Relaxed structures: Fm-3m Pt(111) on Pbcn AlTaO4(010)

10 cells of Pt(111) on 3 of AlTaO4(010), with [1-21] along [001]; the film is strained by −1.5% and −3.8% in the plane and +3.7% along its normal. The learned potential PET-MAD placed the film on the substrate, for up to three pairs of terminations. DFT then relaxed up to 6 Å on each side of the interface, with the rest of the substrate held and the rest of the film rigid, and the same atoms of each slab alone.

The interface (Al24O96Pt60Ta24), relaxed in r2SCAN+rVV10:
204
Lattice="0 4.7488 0 -13.3875 0 0 0 0 50.4" pbc="T T F"
O -10.104 2.503 7.488
O -5.641 2.503 7.488
O -1.179 2.503 7.488
O -12.207 4.622 7.487
O -7.744 4.622 7.487
O -3.282 4.622 7.487
Al -8.925 1.188 7.849
Al -4.462 1.188 7.849
Al 0 1.188 7.849
Ta -11.156 3.562 8.669
Ta -6.694 3.562 8.669
Ta -2.231 3.562 8.669
O -9.89 0.291 9.03
O -5.427 0.291 9.03
O -0.965 0.291 9.03
O -12.423 2.085 9.029
O -7.96 2.085 9.029
O -3.498 2.085 9.029
O -10.164 2.721 10.407
O -5.701 2.721 10.407
O -1.238 2.721 10.407
O -12.149 4.404 10.408
O -7.687 4.404 10.408
O -3.224 4.404 10.408
Ta -8.926 1.187 10.709
Ta -4.463 1.187 10.709
Ta -0.001 1.187 10.709
Al -11.157 3.561 11.775
Al -6.694 3.561 11.775
Al -2.232 3.561 11.775
O -10.113 0.355 11.915
O -5.65 0.355 11.915
O -1.188 0.355 11.915
O -12.198 2.018 11.914
O -7.735 2.018 11.914
O -3.273 2.018 11.914
O -10.118 2.737 13.193
O -5.655 2.737 13.193
O -1.193 2.737 13.193
O -12.195 4.386 13.193
O -7.732 4.386 13.193
O -3.27 4.386 13.193
Al -11.156 1.187 13.28
Al -6.694 1.187 13.28
Al -2.231 1.187 13.28
Ta -8.925 3.562 14.444
Ta -4.463 3.562 14.444
Ta 0 3.562 14.444
O -10.146 0.387 14.658
O -5.683 0.387 14.658
O -1.221 0.387 14.658
O -12.167 1.987 14.658
O -7.704 1.987 14.658
O -3.242 1.987 14.658
O -9.935 2.762 16.072
O -5.473 2.762 16.072
O -1.01 2.762 16.072
O -12.377 4.362 16.072
O -7.915 4.362 16.072
O -3.452 4.362 16.072
Ta -11.156 1.187 16.286
Ta -6.694 1.187 16.286
Ta -2.231 1.187 16.286
Al -8.925 3.562 17.449
Al -4.463 3.562 17.449
Al 0 3.562 17.449
O -9.964 0.363 17.537
O -5.501 0.363 17.537
O -1.039 0.363 17.537
O -12.349 2.011 17.537
O -7.886 2.011 17.537
O -3.424 2.011 17.537
O -9.964 2.737 18.822
O -5.501 2.737 18.822
O -1.039 2.737 18.822
O -12.349 4.386 18.822
O -7.886 4.386 18.822
O -3.424 4.386 18.822
Al -8.925 1.187 18.91
Al -4.463 1.187 18.91
Al 0 1.187 18.91
Ta -11.156 3.562 20.074
Ta -6.694 3.562 20.074
Ta -2.231 3.562 20.074
O -9.935 0.387 20.288
O -5.473 0.387 20.288
O -1.01 0.387 20.288
O -12.377 1.987 20.288
O -7.915 1.987 20.288
O -3.452 1.987 20.288
O -10.146 2.762 21.701
O -5.683 2.762 21.701
O -1.221 2.762 21.701
O -12.167 4.362 21.701
O -7.704 4.362 21.701
O -3.242 4.362 21.701
Ta -8.925 1.187 21.915
Ta -4.463 1.187 21.915
Ta 0 1.187 21.915
Al -11.156 3.562 23.079
Al -6.694 3.562 23.079
Al -2.231 3.562 23.079
O -10.118 0.363 23.166
O -5.655 0.363 23.166
O -1.193 0.363 23.166
O -12.195 2.011 23.166
O -7.732 2.011 23.166
O -3.27 2.011 23.166
O -1.191 2.732 24.432
O -12.188 4.391 24.436
Al -2.237 1.184 24.538
O -10.101 2.743 24.472
O -5.653 2.734 24.456
O -7.74 4.383 24.474
O -3.279 4.38 24.453
Al -11.144 1.188 24.55
Al -6.694 1.185 24.565
Ta -4.459 3.544 25.7
Ta -8.919 3.562 25.73
Ta -0.001 3.564 25.659
O -10.162 0.368 25.936
O -5.703 0.357 25.941
O -1.227 0.367 25.888
O -12.148 2.008 25.91
O -3.224 1.997 25.907
O -7.677 2.011 25.95
O -0.94 2.697 27.3
O -12.454 4.431 27.298
O -3.507 4.428 27.346
O -9.842 2.664 27.392
O -5.373 2.677 27.357
O -8.025 4.461 27.407
Ta -11.171 1.201 27.568
Ta -6.678 1.173 27.602
Ta -2.211 1.167 27.556
Al -0.006 3.565 28.581
O -3.193 2.207 28.737
Al -4.42 3.545 28.668
Al -8.947 3.56 28.747
O -10.281 0.108 28.815
O -5.652 0.142 28.839
O -1.152 0.186 28.801
O -12.232 2.208 28.807
O -7.621 2.256 28.834
Pt -11.082 0.021 30.999
Pt -0.425 0.029 30.982
Pt -12.43 2.362 31.011
Pt -9.766 2.398 31.043
Pt -7.116 2.366 31.047
Pt -8.425 0.002 31.054
Pt -5.782 0.037 31.058
Pt -3.116 0.009 31.101
Pt -4.441 2.392 31.054
Pt -1.759 2.391 31.095
Pt -12.455 0.002 33.309
Pt -7.087 0.011 33.446
Pt -11.129 2.385 33.43
Pt -5.785 2.393 33.416
Pt -0.405 2.382 33.399
Pt -9.78 0.011 33.456
Pt -4.429 0.02 33.456
Pt -1.741 0.012 33.47
Pt -8.449 2.385 33.457
Pt -3.09 2.395 33.491
Pt -12.465 2.349 35.776
Pt -9.79 2.362 35.801
Pt -7.104 2.355 35.797
Pt -4.429 2.363 35.8
Pt -1.736 2.361 35.811
Pt -11.135 4.729 35.77
Pt -8.449 4.736 35.8
Pt -5.762 4.731 35.804
Pt -3.08 4.741 35.816
Pt -0.393 4.727 35.775
Pt -11.12 2.165 38.172
Pt -8.442 2.165 38.172
Pt -5.765 2.165 38.172
Pt -3.087 2.165 38.172
Pt -0.41 2.165 38.172
Pt -12.459 4.54 38.172
Pt -9.781 4.54 38.172
Pt -7.104 4.54 38.172
Pt -4.426 4.54 38.172
Pt -1.748 4.54 38.172
Pt -12.459 1.379 40.511
Pt -9.781 1.379 40.511
Pt -7.104 1.379 40.511
Pt -4.426 1.379 40.511
Pt -1.748 1.379 40.511
Pt -11.12 3.753 40.511
Pt -8.442 3.753 40.511
Pt -5.765 3.753 40.511
Pt -3.087 3.753 40.511
Pt -0.41 3.753 40.511
Pt -11.121 0.599 42.893
Pt -8.444 0.599 42.893
Pt -5.766 0.599 42.893
Pt -3.089 0.599 42.893
Pt -0.411 0.599 42.893
Pt -12.46 2.974 42.893
Pt -9.782 2.974 42.893
Pt -7.105 2.974 42.893
Pt -4.427 2.974 42.893
Pt -1.75 2.974 42.893

The strained slab of Fm-3m Pt(111) alone (Pt60), relaxed in r2SCAN+rVV10:
60
Lattice="0 4.7488 0 -13.3875 0 0 0 0 25.6" pbc="T T F"
Pt -11.067 0.388 6.921
Pt -8.389 0.388 6.92
Pt -5.712 0.388 6.921
Pt -3.034 0.388 6.921
Pt -0.357 0.388 6.921
Pt -12.406 2.762 6.921
Pt -9.728 2.762 6.921
Pt -7.051 2.763 6.921
Pt -4.373 2.762 6.92
Pt -1.696 2.763 6.921
Pt -12.407 0.078 9.298
Pt -9.729 0.078 9.298
Pt -7.052 0.078 9.298
Pt -4.374 0.077 9.298
Pt -1.697 0.078 9.298
Pt -11.068 2.452 9.298
Pt -8.39 2.452 9.298
Pt -5.713 2.452 9.298
Pt -3.035 2.452 9.298
Pt -0.358 2.452 9.298
Pt -12.407 2.346 11.65
Pt -9.729 2.346 11.65
Pt -7.052 2.346 11.65
Pt -4.374 2.346 11.65
Pt -1.697 2.346 11.65
Pt -11.068 4.721 11.65
Pt -8.391 4.721 11.65
Pt -5.713 4.721 11.65
Pt -3.036 4.721 11.65
Pt -0.358 4.721 11.65
Pt -11.068 2.138 14.019
Pt -8.391 2.138 14.019
Pt -5.713 2.138 14.019
Pt -3.036 2.138 14.019
Pt -0.358 2.138 14.019
Pt -12.407 4.513 14.019
Pt -9.729 4.513 14.019
Pt -7.052 4.513 14.019
Pt -4.374 4.513 14.019
Pt -1.697 4.513 14.019
Pt -12.407 1.351 16.358
Pt -9.729 1.351 16.358
Pt -7.052 1.351 16.358
Pt -4.374 1.351 16.358
Pt -1.697 1.351 16.358
Pt -11.068 3.726 16.358
Pt -8.391 3.726 16.358
Pt -5.713 3.726 16.358
Pt -3.036 3.726 16.358
Pt -0.358 3.726 16.358
Pt -11.069 0.572 18.74
Pt -8.392 0.572 18.74
Pt -5.715 0.572 18.74
Pt -3.037 0.572 18.74
Pt -0.359 0.572 18.74
Pt -12.408 2.947 18.74
Pt -9.731 2.947 18.74
Pt -7.053 2.947 18.74
Pt -4.376 2.947 18.74
Pt -1.698 2.947 18.74
